Relaxed structures: Pnma Ni2Si(100) on Fm-3m Cu(100)

1 cell of Ni2Si(100) on 4 of Cu(100), with [010] along [001]; the film is strained by +2.0% and −3.5% in the plane and +1.3% along its normal. The learned potential PET-MAD placed the film on the substrate, for up to three pairs of terminations. DFT then relaxed up to 6 Å on each side of the interface, with the rest of the substrate held and the rest of the film rigid, and the same atoms of each slab alone.

The interface (28 Cu, 20 Ni and 10 Si atoms), relaxed in r2SCAN+rVV10:
58
Lattice="2.5239 2.5239 0 -5.0479 5.0479 0 0 0 38.4" pbc="T T F"
Cu 0 2.523 7.541
Cu -2.524 5.047 7.541
Cu 0 5.047 7.541
Cu -2.524 7.571 7.541
Cu 1.261 1.261 9.259
Cu -1.263 3.784 9.259
Cu 1.261 3.784 9.259
Cu -1.263 6.308 9.259
Cu 0.001 0.001 11.037
Cu -2.523 2.525 11.037
Cu 0.001 2.525 11.037
Cu -2.523 5.049 11.037
Cu -1.262 1.262 12.791
Cu 1.262 1.262 12.791
Cu -3.786 3.786 12.791
Cu -1.262 3.786 12.791
Cu -2.523 2.523 14.544
Cu 0.011 2.513 14.555
Cu -5.044 5.044 14.563
Cu -2.54 5.063 14.558
Cu -1.269 3.793 16.265
Cu 1.277 3.77 16.325
Cu -1.268 6.315 16.343
Cu -3.785 6.308 16.369
Cu 0.02 5.026 17.992
Cu -0.083 2.606 18.13
Cu -2.523 7.569 18.08
Cu -2.465 4.988 18.163
Ni 1.196 1.327 19.628
Ni -0.948 5.994 19.924
Ni 1.046 4 20.02
Si -1.206 3.728 20.423
Si -2.45 7.497 20.925
Ni -2.699 5.221 21.46
Ni 0.291 2.231 21.738
Ni -0.098 5.143 22.245
Ni -1.925 6.971 23.082
Si 1.458 3.587 23.186
Si -2.251 4.772 23.561
Ni -0.681 3.202 23.859
Ni 1.087 1.436 24.356
Ni -0.577 5.622 24.855
Ni 1.214 3.827 25.475
Si -4.722 4.723 25.68
Si -0.937 3.46 26.082
Ni -2.575 5.094 26.297
Ni 0.707 1.812 26.854
Ni -0.195 5.241 27.305
Ni -1.935 6.982 27.959
Si 1.477 3.569 28.098
Ni -0.671 3.193 28.632
Si -2.322 4.846 28.615
Ni 1.064 1.461 29.357
Ni -0.438 5.484 29.801
Ni -1.263 1.264 30.369
Si -2.153 7.2 30.525
Si -0.921 3.445 30.927
Ni -2.54 5.063 30.956

The strained slab of Pnma Ni2Si(100) alone (20 Ni and 10 Si atoms), relaxed in r2SCAN+rVV10:
30
Lattice="2.5239 2.5239 0 -5.0479 5.0479 0 0 0 25.6" pbc="T T F"
Ni 0.884 1.634 7.122
Ni -0.519 5.561 7.415
Si -2.134 7.176 7.944
Si -0.903 3.421 7.956
Ni 1.253 3.789 8.228
Ni -2.531 5.05 8.675
Ni 0.777 1.741 9.485
Ni -0.081 5.122 9.848
Ni -1.88 6.923 10.333
Si 1.514 3.528 10.643
Si -2.215 4.733 10.905
Ni -0.612 3.129 11.337
Ni 1.22 1.3 11.861
Ni -0.565 5.606 12.303
Ni 1.257 3.781 12.951
Si -2.155 7.2 13.157
Si -0.894 3.414 13.558
Ni -2.532 5.047 13.774
Ni 0.75 1.766 14.331
Ni -0.153 5.195 14.782
Ni -1.892 6.936 15.436
Si 1.52 3.523 15.575
Ni -0.628 3.147 16.108
Si -2.279 4.8 16.092
Ni 1.107 1.414 16.834
Ni -0.395 5.438 17.277
Ni 1.303 3.741 17.846
Si -2.111 7.154 18.002
Si -0.878 3.399 18.404
Ni -2.497 5.016 18.432

The interface (28 Cu, 20 Ni and 10 Si atoms), relaxed in r2SCAN+rVV10:
58
Lattice="2.5239 2.5239 0 -5.0479 5.0479 0 0 0 38.4" pbc="T T F"
Cu 0 2.523 7.404
Cu -2.524 5.047 7.404
Cu 0 5.047 7.404
Cu -2.524 7.571 7.404
Cu 1.261 1.261 9.122
Cu -1.263 3.784 9.122
Cu 1.261 3.784 9.122
Cu -1.263 6.308 9.122
Cu 0.001 0.001 10.899
Cu -2.523 2.525 10.899
Cu 0.001 2.525 10.899
Cu -2.523 5.049 10.899
Cu -1.262 1.262 12.653
Cu 1.262 1.262 12.653
Cu -3.786 3.786 12.653
Cu -1.262 3.786 12.653
Cu -0.006 2.529 14.415
Cu 2.515 2.531 14.431
Cu -2.52 5.043 14.418
Cu -0.002 5.049 14.416
Cu 1.248 1.274 16.174
Cu -1.256 3.778 16.23
Cu 1.225 3.821 16.197
Cu -1.242 6.288 16.166
Cu -2.507 5.028 17.846
Cu 2.51 2.535 17.899
Cu -0.029 2.55 17.917
Cu -0.011 5.056 18.344
Ni -3.726 6.246 19.518
Ni -1.842 4.361 20.047
Si -1.536 6.579 20.082
Si -0.242 2.76 20.208
Ni 1.949 3.094 20.874
Ni 0.195 4.848 21.359
Ni -3.12 5.639 21.855
Ni 0.111 2.408 22.471
Si -1.541 4.059 22.616
Si 2.303 2.74 23.04
Ni -1.133 6.174 23.323
Ni 0.644 4.4 23.857
Ni -3.576 6.094 24.325
Ni -1.785 4.299 24.944
Si -0.149 2.671 25.149
Si -1.412 6.456 25.55
Ni 2.002 3.039 25.755
Ni 0.234 4.807 26.314
Ni -3.197 5.715 26.794
Ni 0.099 2.421 27.394
Si -1.541 4.061 27.534
Si 2.223 2.823 28.084
Ni -1.182 6.226 28.154
Ni 0.593 4.45 28.765
Ni -3.542 6.065 29.297
Ni -1.837 4.359 29.763
Si -0.269 2.792 30.37
Ni 1.939 3.108 30.469
Si -3.993 3.994 30.473
Ni -2.402 2.402 31.105

The strained slab of Pnma Ni2Si(100) alone (20 Ni and 10 Si atoms), relaxed in r2SCAN+rVV10:
30
Lattice="2.5239 2.5239 0 -5.0479 5.0479 0 0 0 25.6" pbc="T T F"
Ni -3.656 6.169 6.966
Si -0.177 2.691 7.605
Ni -1.826 4.339 7.628
Si -1.515 6.552 7.582
Ni 1.97 3.067 8.297
Ni 0.248 4.789 8.807
Ni -3.136 5.649 9.336
Ni 0.113 2.401 9.919
Si -1.536 4.048 10.048
Si 2.305 2.732 10.482
Ni -1.125 6.161 10.777
Ni 0.654 4.384 11.314
Ni -3.575 6.088 11.797
Ni -1.78 4.289 12.401
Si -0.144 2.66 12.607
Si -1.407 6.445 13.008
Ni 2.007 3.029 13.213
Ni 0.239 4.796 13.772
Ni -3.192 5.705 14.252
Ni 0.104 2.41 14.852
Si -1.537 4.051 14.991
Si 2.228 2.813 15.541
Ni -1.177 6.215 15.611
Ni 0.598 4.44 16.223
Ni -3.537 6.054 16.755
Ni -1.832 4.349 17.221
Si -0.264 2.782 17.827
Ni 1.944 3.098 17.926
Si -1.464 6.508 17.931
Ni 0.127 4.915 18.563

The interface (28 Cu, 20 Ni and 10 Si atoms), relaxed in r2SCAN+rVV10:
58
Lattice="2.5239 2.5239 0 -5.0479 5.0479 0 0 0 38.4" pbc="T T F"
Cu 0 2.523 7.424
Cu -2.524 5.047 7.424
Cu 0 5.047 7.424
Cu -2.524 7.571 7.424
Cu 1.261 1.261 9.142
Cu -1.263 3.784 9.142
Cu 1.261 3.784 9.142
Cu -1.263 6.308 9.142
Cu 0.001 0.001 10.92
Cu -2.523 2.525 10.92
Cu 0.001 2.525 10.92
Cu -2.523 5.049 10.92
Cu -1.262 1.262 12.674
Cu 1.262 1.262 12.674
Cu -3.786 3.786 12.674
Cu -1.262 3.786 12.674
Cu -2.5 2.499 14.438
Cu -0.001 2.525 14.437
Cu -2.532 5.056 14.428
Cu -0.024 0.023 14.452
Cu -3.785 3.785 16.094
Cu 1.189 1.334 16.239
Cu -1.205 3.728 16.212
Cu 1.255 3.792 16.31
Cu -2.523 5.046 17.719
Cu -0.033 5.08 17.99
Cu -2.49 7.537 17.965
Cu -0.013 2.536 18.564
Si -1.687 4.21 19.698
Ni -3.375 5.897 19.741
Si 2.059 2.988 20.178
Ni 0.468 4.579 20.342
Ni -1.275 6.321 20.957
Ni 0.311 2.212 21.441
Ni -1.465 3.988 22.017
Si -3.099 5.621 22.178
Si 0.687 4.359 22.609
Ni 2.328 2.719 22.841
Ni -0.946 5.991 23.445
Ni -0.121 2.645 23.898
Ni -3.38 5.9 24.471
Si -1.746 4.266 24.693
Si -0.483 0.485 25.109
Ni -2.117 2.116 25.313
Ni -1.372 6.4 25.922
Ni 0.302 2.22 26.355
Ni -1.488 4.007 26.936
Si -3.114 5.629 27.215
Si 0.641 4.404 27.607
Ni 2.294 2.749 27.82
Ni -0.964 6.007 28.386
Ni -0.073 2.594 28.748
Ni -3.404 5.925 29.464
Ni 0.385 4.661 30.023
Si -1.8 4.322 30.089
Si 2.042 3.004 30.185
Ni -1.403 6.448 30.767
Ni 0.072 2.45 31.089

The strained slab of Pnma Ni2Si(100) alone (20 Ni and 10 Si atoms), relaxed in r2SCAN+rVV10:
30
Lattice="2.5239 2.5239 0 -5.0479 5.0479 0 0 0 25.6" pbc="T T F"
Si -1.67 4.19 7.129
Ni -3.313 5.833 7.154
Si 2.123 2.92 7.588
Ni 0.488 4.556 7.715
Ni -1.22 6.264 8.243
Ni 0.292 2.228 8.751
Ni -1.466 3.986 9.438
Si -3.109 5.628 9.506
Si 0.691 4.353 9.975
Ni 2.325 2.718 10.182
Ni -0.967 6.01 10.785
Ni -0.115 2.636 11.253
Ni -3.374 5.891 11.819
Si -1.74 4.258 12.034
Si -0.476 0.475 12.457
Ni 0.414 4.631 12.661
Ni -1.365 6.39 13.27
Ni 0.309 2.211 13.703
Ni -1.481 3.998 14.284
Si -3.107 5.62 14.563
Si 0.648 4.395 14.955
Ni 2.301 2.74 15.168
Ni -0.957 5.997 15.733
Ni -0.066 2.585 16.096
Ni -3.397 5.916 16.812
Si -1.793 4.313 17.437
Ni 0.392 4.651 17.37
Si 2.049 2.995 17.533
Ni -1.396 6.438 18.114
Ni 0.079 2.44 18.437
